Relaxed point defects in SrB2S4 (Cccm)

Each is one defect in a periodic cell, named by the atoms that it adds and removes. Nearby atoms may have rearranged, and its site needn't be the most stable one. Unless it was free, the lattice is the bulk crystal's, which may come from another functional.

S in place of one Sr atom (B16S33Sr7, charge -3, atomic moments summing to 0.6 μB), relaxed in r2SCAN:
56
Lattice="10.4025 0 0 5.2013 -10.2625 0 5.2013 0 -10.286" pbc="T T T"
S 19.527 -9.108 -10.263
B 10.385 -7.65 -10.279
S 16.866 -7.714 -8.882
S 11.705 -7.591 -8.898
S 9.049 -2.655 -8.948
S 14.289 -2.576 -8.929
S 12.435 -10.259 -7.72
Sr 7.789 -5.183 -7.712
Sr 12.978 -5.082 -7.734
Sr 10.01 0 -7.716
S 11.661 -2.544 -6.558
S 9.09 -7.695 -6.509
S 14.25 -7.604 -6.49
S 6.509 -2.685 -6.542
S 14.246 -4.021 -5.153
B 5.183 -2.621 -5.163
S 3.927 -1.157 -5.185
S 16.819 -9.072 -5.138
B 7.779 -7.688 -5.128
B 10.364 -7.627 -5.057
B 15.566 -7.589 -5.1
S 6.496 -6.204 -5.128
S 11.672 -6.185 -5.106
S 9.092 -4.064 -5.115
B 7.77 -2.618 -5.122
B 10.393 -2.637 -5.1
B 13.003 -2.514 -5.138
S 9.097 -1.21 -5.07
B 12.946 -7.665 -5.027
S 11.647 -9.021 -4.918
S 6.459 -2.6 -3.687
S 11.704 -2.566 -3.689
S 9.026 -7.668 -3.643
S 14.303 -7.63 -3.631
Sr 15.545 -10.258 -2.563
Sr 7.759 -5.134 -2.575
Sr 12.971 -5.128 -2.575
Sr 5.147 -0.01 -2.584
S 6.466 -7.675 -1.466
S 11.7 -7.687 -1.466
S 3.899 -2.628 -1.52
S 9.027 -2.605 -1.51
S 1.236 -1.246 -0.23
S 9.104 -9.057 -0.076
B 10.394 -7.624 -0.05
B 5.161 -2.669 -0.054
B 2.542 -2.597 -0.121
B 10.362 -2.643 -0.095
B 7.771 -7.653 -0.031
B 13.002 -7.744 -0.022
S 3.847 -6.244 -0.006
S 9.086 -6.202 -0.036
S 6.49 -4.062 -0.031
S 11.676 -4.081 -0.048
B 7.777 -2.583 -0.024
S 6.42 -1.193 -0.011

S in place of one B atom (B15S33Sr8, charge +3), relaxed in r2SCAN:
56
Lattice="10.4025 0 0 5.2013 -10.2625 0 5.2013 0 -10.286" pbc="T T T"
B 13.138 -7.758 -10.27
B 18.052 -7.722 -10.276
B 15.598 -7.625 -10.285
S 8.999 -6.23 -10.273
S 14.256 -6.247 -10.283
S 11.83 -1.085 -10.283
S 10.394 -7.758 -10.242
S 14.379 -2.61 -8.854
S 9.179 -2.546 -8.857
S 16.868 -7.638 -8.825
S 11.862 -7.777 -8.727
Sr 10.415 -0.019 -7.701
Sr 7.739 -5.061 -7.583
Sr 13.043 -5.015 -7.635
Sr 5.162 -0.135 -7.583
S 9.059 -7.701 -6.579
S 14.178 -7.711 -6.621
S 6.497 -2.557 -6.561
S 11.726 -2.531 -6.592
S 16.81 -9.128 -5.169
B 7.709 -7.728 -5.163
B 10.353 -7.668 -5.15
S 11.648 -6.263 -5.159
S 9.099 -3.983 -5.155
B 10.409 -2.579 -5.177
S 9.111 -1.12 -5.194
S 11.614 -9.129 -5.122
B 12.926 -7.733 -5.147
B 15.541 -7.673 -5.147
S 6.433 -6.265 -5.139
S 14.3 -3.982 -5.13
B 5.208 -2.58 -5.113
B 7.806 -2.518 -5.143
B 13.006 -2.517 -5.145
S 3.909 -1.12 -5.098
S 8.969 -7.711 -3.707
S 14.244 -7.717 -3.723
S 11.693 -2.566 -3.727
S 6.52 -2.544 -3.697
Sr 12.948 -5.065 -2.713
Sr 7.845 -5.02 -2.655
Sr 10.363 -0.129 -2.702
Sr 5.228 -0.019 -2.594
S 6.609 -7.784 -1.478
S 11.676 -7.64 -1.449
S 3.98 -2.558 -1.441
S 9.179 -2.613 -1.438
S 14.102 -9.278 -0.001
S 9.176 -9.149 -0.005
S 6.573 -3.984 -0.008
S 11.873 -3.999 -0.011
B 5.246 -2.605 -0.008
B 10.455 -2.623 -0.005
B 2.7 -2.498 -0.006
B 7.883 -2.545 -0.002
S 1.3 -1.14 -0.002

S in place of one B atom (B15S33Sr8, charge +1), loosely relaxed in r2SCAN:
56
Lattice="10.4025 0 0 5.2013 -10.2625 0 5.2013 0 -10.286" pbc="T T T"
S 14.49 -9.241 -10.279
B 15.68 -7.711 -10.277
B 18.14 -7.52 -10.278
S 8.685 -5.895 -10.251
S 16.802 -3.958 -10.283
B 10.328 -2.624 -10.283
B 7.729 -2.531 -10.279
B 12.936 -2.544 -10.285
S 11.622 -1.159 -10.285
S 6.426 -1.099 -10.281
S 12.011 -7.913 -8.765
S 16.928 -7.721 -8.816
S 9.036 -2.571 -8.849
S 14.227 -2.526 -8.848
Sr 13.046 -5.112 -7.708
Sr 5.166 -0.054 -7.666
Sr 10.411 -0.053 -7.671
Sr 7.672 -5.08 -7.637
S 9.105 -7.696 -6.6
S 14.334 -7.702 -6.567
S 6.469 -2.554 -6.558
S 11.682 -2.596 -6.583
S 11.699 -9.146 -5.17
B 10.424 -7.678 -5.186
S 11.738 -6.279 -5.188
B 10.377 -2.614 -5.154
B 12.978 -2.548 -5.15
S 16.901 -9.149 -5.135
B 7.821 -7.746 -5.141
B 13.021 -7.744 -5.148
B 15.621 -7.684 -5.111
S 6.531 -6.286 -5.09
S 9.059 -4.011 -5.142
S 14.264 -4.012 -5.142
B 5.175 -2.611 -5.123
B 7.777 -2.542 -5.13
S 3.89 -1.144 -5.128
S 9.096 -1.144 -5.147
S 9.142 -7.702 -3.73
S 14.308 -7.71 -3.693
S 6.48 -2.594 -3.695
S 11.671 -2.573 -3.72
Sr 7.855 -5.128 -2.575
Sr 12.89 -5.093 -2.639
Sr 5.215 -0.05 -2.613
Sr 10.389 -0.073 -2.628
S 6.865 -7.966 -1.59
S 11.726 -7.711 -1.455
S 3.834 -2.569 -1.427
S 9.027 -2.523 -1.437
S 14.385 -8.867 -0.023
B 8.019 -7.872 -0.029
S 5.387 -7.363 -0.026
S 9.141 -6.321 -0.002
S 6.465 -4.038 0.001
B 10.325 -2.546 -0.001

S in place of one B atom (B15S33Sr8, charge +2, atomic moments summing to 0.7 μB), loosely relaxed in r2SCAN:
56
Lattice="10.4025 0 0 5.2013 -10.2625 0 5.2013 0 -10.286" pbc="T T T"
B 13.239 -7.815 -10.283
S 10.569 -7.499 -10.251
S 9.09 -2.563 -8.852
S 14.288 -2.576 -8.856
S 11.995 -7.893 -8.751
S 16.908 -7.686 -8.821
Sr 13.041 -5.075 -7.68
Sr 10.422 -0.056 -7.691
Sr 7.704 -5.063 -7.583
Sr 5.159 -0.102 -7.638
S 9.085 -7.711 -6.589
S 14.267 -7.715 -6.585
S 6.481 -2.559 -6.564
S 11.696 -2.578 -6.59
B 10.387 -7.688 -5.164
S 11.691 -6.288 -5.18
S 14.277 -4.003 -5.155
B 10.389 -2.603 -5.163
B 12.988 -2.538 -5.155
S 9.101 -1.137 -5.163
S 11.658 -9.151 -5.149
S 16.861 -9.153 -5.146
B 7.77 -7.751 -5.146
B 12.977 -7.751 -5.145
B 15.584 -7.691 -5.129
S 6.488 -6.29 -5.103
S 9.075 -4.003 -5.14
B 5.188 -2.604 -5.126
B 7.787 -2.537 -5.136
S 3.899 -1.139 -5.121
S 9.058 -7.723 -3.709
S 14.281 -7.721 -3.705
S 6.493 -2.582 -3.7
S 11.681 -2.564 -3.726
Sr 12.914 -5.072 -2.708
Sr 7.841 -5.08 -2.605
Sr 5.228 -0.066 -2.604
Sr 10.372 -0.104 -2.649
S 6.754 -7.857 -1.496
S 11.708 -7.688 -1.47
S 3.891 -2.563 -1.435
S 9.086 -2.572 -1.433
S 9.264 -9.213 -0.01
S 14.313 -8.915 -0.004
B 10.468 -7.684 -0.003
B 12.904 -7.508 -0.002
S 9.144 -6.281 -0.001
S 3.45 -5.857 -0.005
S 6.497 -4.046 0.001
S 11.74 -3.99 -0.003
B 5.182 -2.618 -0.001
B 7.777 -2.576 0.001
B 10.352 -2.574 -0.004
B 2.613 -2.528 0
S 6.491 -1.162 -0.001
S 1.247 -1.137 -0.002

Sr in place of one S atom (B16S31Sr9, charge +2), loosely relaxed in r2SCAN:
56
Lattice="10.4025 0 0 5.2013 -10.2625 0 5.2013 0 -10.286" pbc="T T T"
B 15.517 -2.604 -10.251
S 6.393 -1.153 -10.259
S 14.108 -9.103 -10.204
S 19.631 -9.1 -10.216
B 15.44 -7.666 -10.189
B 18.255 -7.706 -10.189
S 9.263 -6.287 -10.217
S 13.98 -6.297 -10.19
S 16.857 -4.037 -10.182
B 7.726 -2.529 -10.236
S 16.846 -7.629 -8.769
S 14.18 -2.56 -8.841
S 9.055 -2.531 -8.841
Sr 11.654 -6.009 -8.075
Sr 8.103 -5.076 -7.692
Sr 15.191 -5.081 -7.67
Sr 5.12 -0.104 -7.672
Sr 10.397 -0.055 -7.717
S 9.151 -7.71 -6.649
S 14.182 -7.738 -6.634
S 6.437 -2.664 -6.576
S 11.648 -2.745 -6.609
S 16.845 -9.117 -5.232
B 7.761 -7.729 -5.224
B 15.552 -7.678 -5.206
S 6.477 -6.252 -5.248
B 10.367 -2.666 -5.167
B 12.927 -2.616 -5.173
S 3.847 -1.201 -5.151
S 9.077 -1.195 -5.198
S 11.631 -9.158 -5.142
B 12.944 -7.751 -5.132
B 10.374 -7.682 -5.126
S 11.682 -6.276 -5.097
S 9.034 -4.059 -5.1
S 14.232 -4.065 -5.06
B 5.135 -2.649 -5.092
B 7.76 -2.588 -5.129
S 9.024 -7.696 -3.767
S 14.278 -7.712 -3.756
S 6.457 -2.556 -3.701
S 11.646 -2.611 -3.727
Sr 10.272 -10.25 -2.554
Sr 7.741 -5.123 -2.597
Sr 10.289 -0.077 -2.623
Sr 12.947 -5.168 -2.502
S 6.454 -7.763 -1.722
S 3.783 -2.572 -1.415
S 9.051 -2.613 -1.415
S 11.644 -7.685 -1.288
B 7.416 -7.783 -0.095
B 5.474 -7.741 -0.107
S 6.428 -3.995 -0.036
B 5.117 -2.586 -0.025
B 7.716 -2.553 -0.018
S 6.409 -1.136 -0.044

Sr in place of one S atom (B16S31Sr9, charge +4), loosely relaxed in r2SCAN:
56
Lattice="10.4025 0 0 5.2013 -10.2625 0 5.2013 0 -10.286" pbc="T T T"
S 19.457 -9.141 -10.269
S 9.079 -6.261 -10.26
B 15.583 -7.693 -10.243
B 18.11 -7.725 -10.183
S 16.835 -4.073 -10.181
B 7.75 -2.605 -10.214
B 15.536 -2.612 -10.24
S 6.445 -1.186 -10.205
S 16.816 -7.684 -8.764
S 9.119 -2.688 -8.812
S 14.183 -2.564 -8.843
Sr 7.795 -5.138 -7.658
Sr 11.108 -5.076 -7.676
Sr 10.367 -0.092 -7.68
Sr 14.974 -5.106 -7.611
Sr 5.124 -0.134 -7.619
S 14.202 -7.793 -6.606
S 9.148 -7.673 -6.645
S 6.423 -2.678 -6.596
S 11.74 -2.507 -6.56
S 16.875 -9.153 -5.207
B 7.769 -7.745 -5.219
B 15.554 -7.741 -5.183
S 6.449 -6.282 -5.224
S 9.122 -4.056 -5.225
B 7.781 -2.601 -5.191
B 10.392 -2.583 -5.161
S 9.059 -1.178 -5.187
S 11.637 -9.171 -5.145
B 12.966 -7.791 -5.124
B 10.382 -7.695 -5.119
S 11.714 -6.309 -5.081
B 5.171 -2.658 -5.078
B 12.986 -2.545 -5.089
S 3.917 -1.176 -5.085
S 14.227 -4.035 -5.032
S 9.024 -7.729 -3.754
S 14.294 -7.755 -3.723
S 6.527 -2.62 -3.726
S 11.648 -2.593 -3.701
Sr 7.789 -5.105 -2.699
Sr 12.901 -5.118 -2.563
Sr 5.218 -0.093 -2.62
Sr 10.382 -0.12 -2.642
S 11.676 -7.716 -1.357
S 3.792 -2.609 -1.399
S 9.085 -2.598 -1.419
S 6.44 -7.768 -1.343
B 8.003 -7.776 -0.354
B 4.889 -7.72 -0.338
S 6.489 -4.06 -0.111
B 5.148 -2.662 -0.051
S 9.076 -9.174 -0.04
S 8.996 -6.297 -0.05
B 7.742 -2.573 -0.037
S 6.408 -1.188 -0.028

Sr in place of one S atom (B16S31Sr9, charge -2), loosely relaxed in r2SCAN:
56
Lattice="10.4025 0 0 5.2013 -10.2625 0 5.2013 0 -10.286" pbc="T T T"
S 14.275 -9.241 -10.281
S 19.781 -9.098 -10.282
B 15.678 -7.897 -10.278
S 14.52 -6.38 -10.278
Sr 12.556 -0.729 -10.277
S 17 -7.99 -8.849
S 11.789 -7.596 -8.848
S 8.998 -2.53 -8.838
S 14.363 -2.531 -8.834
Sr 13.058 -5.008 -7.909
Sr 10.486 -10.21 -7.691
Sr 7.781 -5.117 -7.724
Sr 10.127 -0.041 -7.629
S 9.108 -7.655 -6.581
S 14.282 -7.639 -6.587
S 6.472 -2.562 -6.554
S 11.585 -2.553 -6.603
S 16.858 -9.088 -5.172
B 7.79 -7.68 -5.151
B 15.599 -7.604 -5.161
S 11.725 -6.209 -5.159
S 14.203 -3.993 -5.195
B 5.133 -2.602 -5.16
B 12.926 -2.519 -5.205
S 3.865 -1.121 -5.246
S 11.659 -9.091 -5.115
B 12.991 -7.685 -5.138
B 10.401 -7.604 -5.138
S 6.524 -6.207 -5.149
S 9.004 -3.998 -5.075
B 10.334 -2.602 -5.114
B 7.729 -2.526 -5.082
S 9.059 -1.123 -5.051
S 14.31 -7.651 -3.708
S 9.089 -7.637 -3.708
S 6.398 -2.559 -3.68
S 11.681 -2.55 -3.725
Sr 15.674 -10.196 -2.603
Sr 12.988 -5.125 -2.563
Sr 4.897 -0.053 -2.646
Sr 7.845 -5.043 -2.366
S 3.796 -2.537 -1.469
S 9.152 -2.517 -1.463
S 11.793 -7.984 -1.435
S 6.59 -7.582 -1.441
B 13.086 -7.799 -0.002
B 7.904 -7.704 -0.003
B 5.319 -7.537 -0.002
S 3.848 -6.248 -0.002
S 11.698 -4.016 -0.001
S 6.354 -3.677 -0.001
B 8.161 -3.377 -0.007
B 2.56 -2.539 -0.008
B 10.437 -2.538 -0.01
B 5.066 -2.214 -0.012
S 1.276 -1.082 -0.016

Sr in place of one S atom (B16S31Sr9, charge +3, atomic moments summing to 0.4 μB), loosely relaxed in r2SCAN:
56
Lattice="10.4025 0 0 5.2013 -10.2625 0 5.2013 0 -10.286" pbc="T T T"
S 14.148 -6.293 -10.274
B 15.511 -2.597 -10.253
S 6.387 -1.138 -10.265
S 19.467 -9.14 -10.224
B 15.59 -7.678 -10.194
B 18.163 -7.714 -10.183
S 9.106 -6.262 -10.229
S 16.85 -4.024 -10.17
B 7.726 -2.512 -10.243
S 14.172 -2.565 -8.845
S 9.058 -2.518 -8.849
S 16.848 -7.643 -8.743
Sr 11.581 -5.951 -8.039
Sr 8.067 -5.023 -7.668
Sr 5.105 -0.117 -7.679
Sr 10.471 -0.121 -7.662
Sr 15.163 -5.046 -7.614
S 9.139 -7.691 -6.633
S 14.172 -7.737 -6.64
S 11.644 -2.782 -6.607
S 6.431 -2.653 -6.585
S 11.632 -9.15 -5.155
S 16.843 -9.117 -5.19
B 7.755 -7.727 -5.206
B 15.545 -7.684 -5.194
S 6.464 -6.253 -5.243
B 10.362 -2.668 -5.158
B 12.926 -2.621 -5.17
S 3.835 -1.198 -5.177
S 9.074 -1.192 -5.199
B 10.365 -7.682 -5.106
B 12.944 -7.746 -5.125
S 11.674 -6.277 -5.083
S 9.029 -4.056 -5.087
B 5.13 -2.638 -5.098
B 7.757 -2.582 -5.138
S 14.234 -4.059 -5.048
S 9.006 -7.704 -3.742
S 14.282 -7.709 -3.742
S 6.458 -2.557 -3.71
S 11.643 -2.589 -3.729
Sr 7.668 -5.097 -2.629
Sr 5.14 -0.054 -2.646
Sr 10.291 -0.099 -2.621
Sr 12.911 -5.103 -2.53
S 6.429 -7.776 -1.365
S 3.778 -2.557 -1.424
S 9.048 -2.626 -1.421
S 11.657 -7.689 -1.331
B 7.979 -7.802 -0.394
S 6.416 -1.148 -0.055
S 9.093 -9.167 -0.011
B 5.109 -7.732 -0.015
S 6.422 -4.011 -0.049
B 5.112 -2.587 -0.04
B 7.715 -2.566 -0.026

Sr in place of one S atom (B16S31Sr9, charge +1, atomic moments summing to 0.4 μB), loosely relaxed in r2SCAN:
56
Lattice="10.4025 0 0 5.2013 -10.2625 0 5.2013 0 -10.286" pbc="T T T"
S 9.241 -6.282 -10.259
B 15.522 -2.597 -10.265
S 14.09 -9.085 -10.181
S 19.663 -9.082 -10.19
B 15.444 -7.668 -10.219
B 18.267 -7.705 -10.221
S 14.019 -6.294 -10.232
S 16.864 -4.024 -10.235
B 7.735 -2.529 -10.25
S 6.403 -1.147 -10.246
S 9.07 -2.554 -8.862
S 14.183 -2.573 -8.863
S 16.851 -7.66 -8.792
Sr 11.648 -5.679 -7.97
Sr 8.091 -5.155 -7.737
Sr 15.222 -5.163 -7.708
Sr 5.115 -0.102 -7.672
Sr 10.363 -0.048 -7.724
S 9.108 -7.765 -6.603
S 14.194 -7.775 -6.588
S 6.43 -2.652 -6.579
S 11.647 -2.689 -6.599
S 16.831 -9.173 -5.2
B 7.751 -7.784 -5.19
B 15.538 -7.726 -5.17
S 6.467 -6.304 -5.21
B 10.357 -2.656 -5.163
B 12.928 -2.611 -5.163
S 9.066 -1.191 -5.186
S 11.624 -9.188 -5.129
B 12.935 -7.776 -5.108
B 10.355 -7.715 -5.107
S 11.665 -6.31 -5.054
S 9.03 -4.056 -5.12
S 14.222 -4.067 -5.082
B 5.133 -2.659 -5.102
B 7.751 -2.592 -5.139
S 3.848 -1.2 -5.144
S 9.022 -7.73 -3.73
S 14.256 -7.74 -3.716
S 6.451 -2.577 -3.705
S 11.638 -2.615 -3.721
Sr 7.765 -5.143 -2.62
Sr 10.318 -0.059 -2.597
Sr 10.282 -10.25 -2.537
Sr 12.969 -5.173 -2.511
S 6.457 -7.742 -1.72
S 9.058 -2.588 -1.437
S 3.783 -2.545 -1.441
S 11.656 -7.687 -1.324
B 5.493 -7.694 -0.088
B 7.412 -7.731 -0.077
S 6.433 -3.967 -0.121
B 5.121 -2.566 -0.056
B 7.721 -2.534 -0.045
S 6.414 -1.11 -0.04

Sr in place of one S atom (B16S31Sr9, charge -1, atomic moments summing to 0.3 μB), loosely relaxed in r2SCAN:
56
Lattice="10.4025 0 0 5.2013 -10.2625 0 5.2013 0 -10.286" pbc="T T T"
B 15.681 -7.913 -10.283
Sr 12.54 -0.727 -10.273
S 17.004 -8.006 -8.853
S 11.788 -7.575 -8.854
S 14.355 -2.552 -8.831
S 8.995 -2.522 -8.835
Sr 13.044 -5.041 -7.906
Sr 10.494 -10.202 -7.684
Sr 7.791 -5.115 -7.726
Sr 10.117 -0.043 -7.653
S 9.11 -7.655 -6.583
S 14.282 -7.64 -6.582
S 11.599 -2.55 -6.608
S 6.473 -2.558 -6.548
S 16.868 -9.083 -5.184
B 7.792 -7.677 -5.155
B 15.597 -7.608 -5.16
S 11.718 -6.213 -5.155
S 14.213 -3.985 -5.195
B 5.137 -2.593 -5.151
B 12.929 -2.518 -5.205
S 3.86 -1.119 -5.239
S 11.665 -9.086 -5.104
B 12.992 -7.679 -5.135
B 10.397 -7.608 -5.135
S 6.516 -6.212 -5.141
S 9.012 -3.99 -5.082
B 10.339 -2.595 -5.127
B 7.731 -2.524 -5.081
S 9.057 -1.123 -5.05
S 14.31 -7.652 -3.708
S 9.082 -7.634 -3.71
S 6.404 -2.547 -3.675
S 11.677 -2.546 -3.733
Sr 15.701 -10.197 -2.608
Sr 12.992 -5.12 -2.564
Sr 4.881 -0.048 -2.634
Sr 7.839 -5.051 -2.376
S 3.794 -2.53 -1.464
S 9.145 -2.543 -1.464
S 11.804 -8.012 -1.434
S 6.59 -7.57 -1.435
S 9.064 -9.24 0.001
S 14.587 -9.085 0.001
B 13.092 -7.818 0
B 7.911 -7.693 -0.002
B 5.32 -7.518 -0.002
S 9.335 -6.378 -0.001
S 3.842 -6.258 -0.002
S 11.694 -3.999 -0.004
S 6.35 -3.69 0
B 8.151 -3.378 -0.005
B 2.558 -2.522 -0.004
B 10.427 -2.549 -0.008
B 5.07 -2.218 -0.01
S 1.263 -1.088 -0.009

B in place of one S atom (B17S31Sr8, charge +1), loosely relaxed in r2SCAN:
56
Lattice="10.4025 0 0 5.2013 -10.2625 0 5.2013 0 -10.286" pbc="T T T"
S 11.696 -7.671 -8.86
S 16.889 -7.749 -8.85
S 9.038 -2.504 -8.822
S 14.447 -2.506 -8.832
Sr 10.456 -10.176 -7.679
Sr 15.529 -10.229 -7.689
Sr 7.795 -5.126 -7.705
Sr 12.999 -5.118 -7.715
S 9.108 -7.655 -6.582
S 14.292 -7.659 -6.575
S 6.513 -2.527 -6.557
S 11.696 -2.526 -6.611
S 16.883 -9.091 -5.172
B 7.799 -7.69 -5.158
S 14.282 -3.96 -5.162
B 10.401 -2.56 -5.152
B 13.002 -2.494 -5.174
S 3.918 -1.093 -5.168
S 11.681 -9.09 -5.118
B 13.001 -7.691 -5.131
B 10.4 -7.62 -5.144
B 15.602 -7.62 -5.148
S 6.518 -6.221 -5.147
S 11.72 -6.221 -5.14
S 9.081 -3.96 -5.133
B 5.2 -2.56 -5.137
B 7.801 -2.494 -5.12
S 9.12 -1.093 -5.124
S 9.09 -7.658 -3.715
S 14.309 -7.658 -3.708
S 6.494 -2.523 -3.681
S 11.711 -2.529 -3.736
Sr 10.327 -10.237 -2.602
Sr 15.655 -10.185 -2.614
Sr 7.8 -5.122 -2.576
Sr 12.997 -5.13 -2.585
S 3.836 -2.508 -1.465
S 9.245 -2.506 -1.464
S 6.495 -7.67 -1.429
S 11.689 -7.75 -1.441
S 14.328 -9.166 -0.002
S 9.116 -9.139 -0.002
B 12.981 -7.788 -0.003
B 5.179 -7.665 0
B 7.799 -7.714 -0.002
B 10.396 -7.676 -0.002
S 3.811 -6.31 -0.003
S 9.089 -6.256 -0.003
S 6.194 -4.291 -0.001
S 11.767 -3.975 0
B 4.998 -2.73 -0.003
B 2.585 -2.466 0.001
B 6.601 -2.501 -0.002
B 10.543 -2.548 -0.006
B 8.186 -2.32 -0.002
S 1.315 -1.044 -0.003

B in place of one S atom (B17S31Sr8, charge +3), loosely relaxed in r2SCAN:
56
Lattice="10.4025 0 0 5.2013 -10.2625 0 5.2013 0 -10.286" pbc="T T T"
S 11.724 -4.053 -10.268
B 10.4 -2.64 -10.279
B 13.001 -2.569 -10.267
S 11.679 -1.174 -10.273
S 6.483 -1.149 -10.273
B 10.447 -7.911 -10.16
B 18.178 -7.857 -10.19
B 15.689 -7.715 -10.219
S 9.076 -6.36 -10.048
S 16.91 -7.789 -8.76
S 9.096 -2.611 -8.848
S 14.317 -2.622 -8.847
B 10.115 -7.288 -8.682
Sr 7.576 -4.961 -7.66
Sr 13.024 -5.023 -7.658
Sr 5.125 -0.137 -7.736
Sr 10.367 -0.124 -7.703
S 9.495 -7.213 -7.039
S 14.332 -7.69 -6.623
S 11.707 -2.555 -6.567
S 6.492 -2.485 -6.551
B 10.535 -7.582 -5.368
S 11.677 -9.096 -5.315
B 13.037 -7.733 -5.192
S 9.062 -3.988 -5.15
S 16.903 -9.118 -5.091
B 15.543 -7.681 -5.149
S 11.816 -6.22 -5.135
S 14.303 -3.973 -5.132
B 5.197 -2.558 -5.12
B 10.401 -2.606 -5.137
B 7.807 -2.501 -5.127
B 12.996 -2.518 -5.13
S 3.898 -1.099 -5.125
S 9.134 -1.116 -5.128
S 6.453 -6.246 -5.014
B 7.529 -7.682 -4.741
S 9.178 -7.625 -3.949
S 14.28 -7.769 -3.717
S 6.508 -2.55 -3.695
S 11.697 -2.595 -3.702
Sr 13.034 -5.067 -2.585
Sr 7.845 -5.002 -2.563
Sr 5.3 -0.059 -2.645
Sr 10.397 -0.127 -2.572
S 11.761 -7.703 -1.363
S 3.917 -2.579 -1.435
S 9.098 -2.578 -1.419
S 6.506 -7.767 -1.236
B 8.121 -7.771 -0.365
S 9.177 -9.194 -0.078
S 14.291 -9.265 -0.016
S 9.124 -6.315 -0.001
S 11.732 -4.021 -0.033
B 10.408 -2.622 -0.004
B 2.617 -2.548 -0.005

B in place of one S atom (B17S31Sr8, charge -1), loosely relaxed in r2SCAN:
56
Lattice="10.4025 0 0 5.2013 -10.2625 0 5.2013 0 -10.286" pbc="T T T"
S 16.875 -4.03 -10.272
B 15.605 -2.586 -10.274
B 7.713 -2.54 -10.257
B 10.238 -2.359 -10.258
B 13.082 -2.203 -10.253
S 6.453 -1.098 -10.263
S 11.712 -7.668 -8.869
S 16.911 -7.735 -8.875
S 8.956 -2.56 -8.797
S 14.345 -2.504 -8.822
Sr 10.532 -0.17 -7.91
Sr 12.994 -5.086 -7.801
Sr 10.443 -10.245 -7.691
Sr 7.809 -5.153 -7.735
S 9.126 -7.705 -6.582
S 14.313 -7.732 -6.612
S 6.494 -2.595 -6.596
S 11.723 -2.615 -6.579
S 16.895 -9.155 -5.205
B 13.025 -7.753 -5.168
B 15.616 -7.686 -5.19
S 6.541 -6.285 -5.152
S 11.745 -6.282 -5.163
S 9.09 -4.036 -5.164
S 14.294 -4.039 -5.15
B 5.213 -2.635 -5.154
B 7.816 -2.555 -5.181
B 10.412 -2.636 -5.16
S 9.148 -1.162 -5.202
S 11.696 -9.151 -5.125
B 7.82 -7.757 -5.148
B 10.417 -7.683 -5.132
B 13.02 -2.562 -5.142
S 3.937 -1.161 -5.121
S 9.109 -7.721 -3.709
S 14.329 -7.717 -3.737
S 6.527 -2.606 -3.743
S 11.704 -2.598 -3.72
Sr 13.015 -5.148 -2.563
Sr 10.431 -0.013 -2.593
Sr 7.813 -5.075 -2.527
Sr 5.318 -0.142 -2.447
S 11.712 -7.716 -1.453
S 6.51 -7.668 -1.447
S 3.744 -2.532 -1.431
S 9.165 -2.499 -1.432
S 6.492 -3.678 -0.067
B 6.428 -1.555 -0.101
S 9.128 -9.127 -0.016
S 14.345 -9.125 -0.018
B 5.205 -7.651 -0.013
B 7.811 -7.717 -0.018
B 10.41 -7.675 -0.022
B 13.015 -7.736 -0.022
S 3.879 -6.254 -0.012
S 9.089 -6.256 -0.019

B in place of one S atom (B17S31Sr8, charge -3), loosely relaxed in r2SCAN:
56
Lattice="10.4025 0 0 5.2013 -10.2625 0 5.2013 0 -10.286" pbc="T T T"
S 14.28 -6.255 -10.284
S 11.709 -4.054 -10.253
S 16.932 -4.027 -10.24
B 7.843 -2.545 -10.145
B 12.558 -2.297 -9.935
S 14.271 -2.559 -8.962
S 11.682 -7.695 -8.856
S 16.895 -7.684 -8.862
S 8.814 -2.505 -8.555
Sr 10.542 -0.194 -8.032
Sr 13.011 -5.088 -7.777
Sr 5.21 -0.08 -7.776
Sr 7.814 -5.088 -7.728
S 9.11 -7.722 -6.576
S 14.308 -7.723 -6.601
S 6.461 -2.598 -6.561
S 11.722 -2.611 -6.6
S 16.877 -9.151 -5.181
B 13.013 -7.751 -5.165
B 15.61 -7.681 -5.174
S 11.732 -6.282 -5.151
S 9.096 -4.023 -5.157
B 10.428 -2.624 -5.157
B 7.812 -2.547 -5.169
B 13.037 -2.539 -5.19
S 9.148 -1.16 -5.189
S 11.686 -9.149 -5.137
B 7.805 -7.759 -5.137
B 10.406 -7.689 -5.136
S 6.538 -6.282 -5.138
S 14.297 -4.034 -5.149
B 5.212 -2.622 -5.123
S 3.951 -1.138 -5.148
S 11.772 -2.556 -3.765
S 9.106 -7.726 -3.706
S 14.31 -7.704 -3.729
S 6.526 -2.583 -3.717
Sr 10.38 -0.096 -2.568
Sr 7.822 -5.062 -2.5
Sr 12.976 -5.057 -2.529
Sr 5.325 -0.099 -2.363
S 9.418 -2.719 -1.776
S 6.481 -7.678 -1.445
S 11.687 -7.655 -1.445
S 3.904 -2.583 -1.349
B 5.593 -2.328 -0.338
B 10.34 -2.637 -0.161
B 6.49 -1.039 -0.067
S 9.087 -9.104 -0.022
S 14.311 -9.124 -0.018
B 5.177 -7.659 -0.01
B 7.781 -7.705 -0.011
B 10.389 -7.668 -0.002
B 12.986 -7.723 -0.013
S 3.859 -6.257 -0.004
S 1.251 -1.148 -0.043
